Relaxed structures from a DFT study of CH3CH(CH3)CH(CH3)CH3 adsorbed on Ru(10-11)

They can include metastable forms and reference structures, such as a clean host or a free molecule. Learned potentials proposed many of the starting structures, and made any amorphous part.

A slab (C6H14Ru56), relaxed in rev-vdW-DF2 with the first 28 atoms held:
76
Lattice="9.7555 0 0 -4.8777 9.4871 0 0 0 25" pbc="T T F"
Ru 3.493 0 6
Ru 8.371 1.355 6
Ru 3.493 2.711 6
Ru -1.385 4.066 6
Ru 3.493 5.421 6
Ru -1.385 6.777 6
Ru 3.493 8.132 6
Ru 0.866 0 6.343
Ru 5.743 1.355 6.343
Ru 0.866 2.711 6.343
Ru 5.744 4.066 6.343
Ru 0.866 5.421 6.343
Ru 5.744 6.777 6.343
Ru 0.866 8.132 6.343
Ru 7.241 0 8.058
Ru 2.363 1.355 8.058
Ru 7.241 2.711 8.058
Ru 2.363 4.066 8.058
Ru -2.515 5.421 8.058
Ru 2.363 6.777 8.058
Ru -2.515 8.132 8.058
Ru 4.614 0 8.401
Ru -0.264 1.355 8.401
Ru 4.614 2.711 8.401
Ru -0.264 4.066 8.401
Ru 4.614 5.421 8.401
Ru -0.264 6.777 8.401
Ru 4.614 8.132 8.401
Ru 1.224 0.008 10.153
Ru 6.104 1.365 10.154
Ru 1.224 2.721 10.158
Ru 6.101 4.074 10.152
Ru 1.225 5.428 10.157
Ru 6.103 6.784 10.154
Ru 1.224 8.142 10.152
Ru 8.353 0.004 10.485
Ru 3.474 1.362 10.489
Ru -1.396 2.719 10.49
Ru 3.473 4.071 10.49
Ru -1.396 5.424 10.49
Ru 3.473 6.78 10.489
Ru -1.402 8.139 10.485
Ru 5.01 0.01 12.149
Ru 0.132 1.351 12.141
Ru 5.016 2.718 12.145
Ru 5.018 5.427 12.146
Ru 0.131 6.794 12.141
Ru 5.011 8.135 12.147
Ru 0.134 4.074 12.167
Ru 7.223 1.363 12.43
Ru 2.359 2.702 12.442
Ru 7.214 4.072 12.423
Ru 2.359 5.444 12.443
Ru -2.533 6.784 12.431
Ru 2.342 8.151 12.428
Ru -2.535 9.483 12.429
H 0.174 4.105 14.391
H 2.338 2.747 14.647
H 2.419 5.362 14.634
H -1.753 5.358 15.434
H -0.253 6.299 15.438
H -0.362 1.958 15.489
H 7.944 2.971 15.454
C 0.03 4.12 15.515
C 2.285 5.315 15.746
C 2.224 2.821 15.759
C -0.798 2.889 15.878
C -0.733 5.4 15.851
H 1.831 6.267 16.049
H 1.73 1.897 16.084
C 1.452 4.09 16.12
H 3.245 2.839 16.166
H 3.301 5.258 16.165
H -0.821 5.524 16.945
H -0.897 2.796 16.973
H 1.323 4.099 17.223

A slab (C6H14Ru56), relaxed in rev-vdW-DF2 with the first 28 atoms held:
76
Lattice="9.7555 0 0 -4.8777 9.4871 0 0 0 25" pbc="T T F"
Ru 3.493 0 6
Ru 8.371 1.355 6
Ru 3.493 2.711 6
Ru -1.385 4.066 6
Ru 3.493 5.421 6
Ru -1.385 6.777 6
Ru 3.493 8.132 6
Ru 0.866 0 6.343
Ru 5.743 1.355 6.343
Ru 0.866 2.711 6.343
Ru 5.744 4.066 6.343
Ru 0.866 5.421 6.343
Ru 5.744 6.777 6.343
Ru 0.866 8.132 6.343
Ru 7.241 0 8.058
Ru 2.363 1.355 8.058
Ru 7.241 2.711 8.058
Ru 2.363 4.066 8.058
Ru -2.515 5.421 8.058
Ru 2.363 6.777 8.058
Ru -2.515 8.132 8.058
Ru 4.614 0 8.401
Ru -0.264 1.355 8.401
Ru 4.614 2.711 8.401
Ru -0.264 4.066 8.401
Ru 4.614 5.421 8.401
Ru -0.264 6.777 8.401
Ru 4.614 8.132 8.401
Ru 1.225 0.009 10.154
Ru 6.104 1.365 10.154
Ru 1.23 2.72 10.159
Ru 6.105 4.075 10.153
Ru 1.225 5.429 10.153
Ru 6.102 6.784 10.155
Ru 1.225 8.14 10.153
Ru 8.355 0.003 10.487
Ru 3.475 1.361 10.489
Ru -1.394 2.715 10.488
Ru 3.475 4.071 10.488
Ru -1.396 5.428 10.486
Ru 3.474 6.781 10.489
Ru -1.401 8.14 10.486
Ru 5.012 0.009 12.149
Ru 0.133 1.359 12.147
Ru 5.024 2.716 12.141
Ru 0.126 4.071 12.145
Ru 5.021 5.427 12.146
Ru 0.129 6.789 12.144
Ru 5.014 8.137 12.148
Ru 2.343 -0.001 12.431
Ru 7.226 1.363 12.432
Ru 2.352 2.713 12.449
Ru 7.229 4.074 12.431
Ru 2.352 5.435 12.44
Ru -2.531 6.785 12.432
Ru 2.343 8.148 12.43
H 3.046 2.912 14.535
H 2.393 5.348 14.462
H 4.843 4.704 15.008
H 0.328 4.302 15.387
H 0.141 6.062 15.353
H 1.977 7.585 15.537
C 2.727 2.929 15.612
C 2.207 5.429 15.585
H 1.663 2.669 15.669
H 3.669 7.063 15.687
C 0.71 5.24 15.815
C 2.641 6.833 15.996
H 3.308 2.128 16.093
C 4.567 4.559 16.069
C 3.064 4.302 16.2
H 5.142 3.697 16.44
H 4.894 5.447 16.626
H 0.492 5.241 16.897
H 2.572 6.951 17.091
H 2.805 4.275 17.279

A slab (C6H14Ru56), relaxed in rev-vdW-DF2 with the first 28 atoms held:
76
Lattice="9.7555 0 0 -4.8777 9.4871 0 0 0 25" pbc="T T F"
Ru 3.493 0 6
Ru 8.371 1.355 6
Ru 3.493 2.711 6
Ru -1.385 4.066 6
Ru 3.493 5.421 6
Ru -1.385 6.777 6
Ru 3.493 8.132 6
Ru 0.866 0 6.343
Ru 5.743 1.355 6.343
Ru 0.866 2.711 6.343
Ru 5.744 4.066 6.343
Ru 0.866 5.421 6.343
Ru 5.744 6.777 6.343
Ru 0.866 8.132 6.343
Ru 7.241 0 8.058
Ru 2.363 1.355 8.058
Ru 7.241 2.711 8.058
Ru 2.363 4.066 8.058
Ru -2.515 5.421 8.058
Ru 2.363 6.777 8.058
Ru -2.515 8.132 8.058
Ru 4.614 0 8.401
Ru -0.264 1.355 8.401
Ru 4.614 2.711 8.401
Ru -0.264 4.066 8.401
Ru 4.614 5.421 8.401
Ru -0.264 6.777 8.401
Ru 4.614 8.132 8.401
Ru 1.223 0.01 10.153
Ru 6.103 1.365 10.154
Ru 1.225 2.72 10.16
Ru 6.102 4.075 10.154
Ru 1.221 5.427 10.156
Ru 6.102 6.784 10.152
Ru 1.225 8.142 10.152
Ru 8.353 0.006 10.485
Ru 3.474 1.361 10.49
Ru -1.398 2.719 10.491
Ru 3.473 4.072 10.489
Ru -1.4 5.424 10.491
Ru 3.473 6.781 10.485
Ru -1.403 8.138 10.486
Ru 5.01 0.009 12.149
Ru 0.133 1.35 12.147
Ru 5.014 2.716 12.145
Ru 5.011 5.428 12.148
Ru 0.132 6.791 12.143
Ru 5.01 8.134 12.143
Ru 0.137 4.078 12.169
Ru 7.218 1.36 12.427
Ru 2.364 2.713 12.448
Ru 7.211 4.074 12.428
Ru 2.355 5.447 12.427
Ru -2.536 6.785 12.429
Ru 2.343 8.144 12.429
Ru -2.533 9.482 12.428
H 0.053 3.908 14.355
H 2.181 2.544 14.643
H -0.126 1.347 14.832
H -2.072 4.928 15.241
H 7.671 3.152 15.335
H -0.059 6.234 15.306
C -0.092 4.066 15.471
H 1.551 5.529 15.513
C 2.122 2.817 15.73
C -1.597 4.058 15.726
C 0.498 5.432 15.815
C -0.021 1.544 15.918
H 2.68 3.751 15.868
C 0.654 2.898 16.153
H 0.586 0.726 16.335
H 2.651 2.011 16.259
H 8.733 1.485 16.364
H -1.815 4.122 16.806
H 0.436 5.612 16.902
H 0.634 3.11 17.243

A slab (C6H14Ru56), relaxed in rev-vdW-DF2 with the first 28 atoms held:
76
Lattice="9.7555 0 0 -4.8777 9.4871 0 0 0 25" pbc="T T F"
Ru 3.493 0 6
Ru 8.371 1.355 6
Ru 3.493 2.711 6
Ru -1.385 4.066 6
Ru 3.493 5.421 6
Ru -1.385 6.777 6
Ru 3.493 8.132 6
Ru 0.866 0 6.343
Ru 5.743 1.355 6.343
Ru 0.866 2.711 6.343
Ru 5.744 4.066 6.343
Ru 0.866 5.421 6.343
Ru 5.744 6.777 6.343
Ru 0.866 8.132 6.343
Ru 7.241 0 8.058
Ru 2.363 1.355 8.058
Ru 7.241 2.711 8.058
Ru 2.363 4.066 8.058
Ru -2.515 5.421 8.058
Ru 2.363 6.777 8.058
Ru -2.515 8.132 8.058
Ru 4.614 0 8.401
Ru -0.264 1.355 8.401
Ru 4.614 2.711 8.401
Ru -0.264 4.066 8.401
Ru 4.614 5.421 8.401
Ru -0.264 6.777 8.401
Ru 4.614 8.132 8.401
Ru 1.225 0.009 10.154
Ru 6.103 1.366 10.153
Ru 1.228 2.719 10.153
Ru 6.108 4.074 10.158
Ru 1.226 5.429 10.155
Ru 6.103 6.785 10.153
Ru 1.226 8.141 10.153
Ru 8.352 0.006 10.489
Ru 3.483 1.36 10.486
Ru 8.353 2.716 10.488
Ru 3.483 4.074 10.488
Ru -1.404 5.426 10.489
Ru 3.477 6.785 10.486
Ru -1.401 8.135 10.486
Ru 5.007 0.002 12.144
Ru 0.143 1.362 12.146
Ru 5.004 2.721 12.145
Ru 0.147 4.072 12.141
Ru 5.01 5.432 12.148
Ru 0.135 6.781 12.148
Ru 5.013 8.139 12.149
Ru 2.347 0.007 12.431
Ru 7.231 1.356 12.44
Ru 2.351 2.717 12.431
Ru 7.229 4.079 12.449
Ru 2.348 5.429 12.433
Ru -2.535 6.793 12.43
Ru 2.344 8.131 12.43
H 7.293 1.455 14.459
H -1.843 3.903 14.527
H -0.022 2.155 15.022
H 5.062 0.678 15.349
H 5.199 2.443 15.394
H 2.065 8.694 15.533
C 7.11 1.368 15.583
C 7.568 3.88 15.597
H 6.496 4.107 15.628
H 3.741 9.264 15.68
C 5.608 1.513 15.815
C 2.707 9.463 15.992
C -0.311 2.301 16.081
H -1.642 4.7 16.087
C 7.934 2.52 16.197
H 0.238 3.18 16.449
H 0.034 1.425 16.647
H 5.393 1.499 16.898
H 2.644 9.343 17.087
H 7.665 2.548 17.274

A slab (C6H14Ru56), relaxed in rev-vdW-DF2 with the first 28 atoms held:
76
Lattice="9.7555 0 0 -4.8777 9.4871 0 0 0 25" pbc="T T F"
Ru 3.493 0 6
Ru 8.371 1.355 6
Ru 3.493 2.711 6
Ru -1.385 4.066 6
Ru 3.493 5.421 6
Ru -1.385 6.777 6
Ru 3.493 8.132 6
Ru 0.866 0 6.343
Ru 5.743 1.355 6.343
Ru 0.866 2.711 6.343
Ru 5.744 4.066 6.343
Ru 0.866 5.421 6.343
Ru 5.744 6.777 6.343
Ru 0.866 8.132 6.343
Ru 7.241 0 8.058
Ru 2.363 1.355 8.058
Ru 7.241 2.711 8.058
Ru 2.363 4.066 8.058
Ru -2.515 5.421 8.058
Ru 2.363 6.777 8.058
Ru -2.515 8.132 8.058
Ru 4.614 0 8.401
Ru -0.264 1.355 8.401
Ru 4.614 2.711 8.401
Ru -0.264 4.066 8.401
Ru 4.614 5.421 8.401
Ru -0.264 6.777 8.401
Ru 4.614 8.132 8.401
Ru 1.226 0.009 10.154
Ru 6.104 1.365 10.154
Ru 1.225 2.721 10.153
Ru 6.106 4.074 10.154
Ru 1.229 5.43 10.158
Ru 6.104 6.785 10.154
Ru 1.225 8.14 10.153
Ru 8.356 0.003 10.487
Ru 3.475 1.362 10.489
Ru -1.395 2.715 10.487
Ru 3.475 4.071 10.488
Ru -1.395 5.429 10.487
Ru 3.475 6.781 10.489
Ru -1.4 8.139 10.486
Ru 5.014 0.008 12.147
Ru 0.13 1.358 12.146
Ru 5.02 2.719 12.144
Ru 0.127 4.074 12.146
Ru 5.024 5.426 12.142
Ru 0.132 6.788 12.148
Ru 5.012 8.136 12.148
Ru 7.226 1.363 12.432
Ru 2.35 2.71 12.438
Ru 7.228 4.072 12.434
Ru 2.353 5.436 12.447
Ru -2.53 6.784 12.433
Ru 2.344 8.149 12.429
Ru -2.533 9.486 12.429
H 2.446 2.724 14.46
H 2.34 5.131 14.588
H 4.445 3.755 15.167
H 4.357 1.288 15.319
H 2.764 0.491 15.351
H 3.633 6.012 15.479
C 2.669 2.651 15.577
C 2.906 5.191 15.556
C 3.362 1.31 15.789
C 3.587 3.858 15.862
H 0.699 1.829 15.951
H 0.739 3.602 15.997
C 1.304 2.696 16.258
H 2.149 5.463 16.309
H 3.477 1.091 16.863
C 4.142 3.871 17.291
H 1.413 2.658 17.354
H 4.803 4.738 17.432
H 4.728 2.967 17.509
H 3.334 3.945 18.036
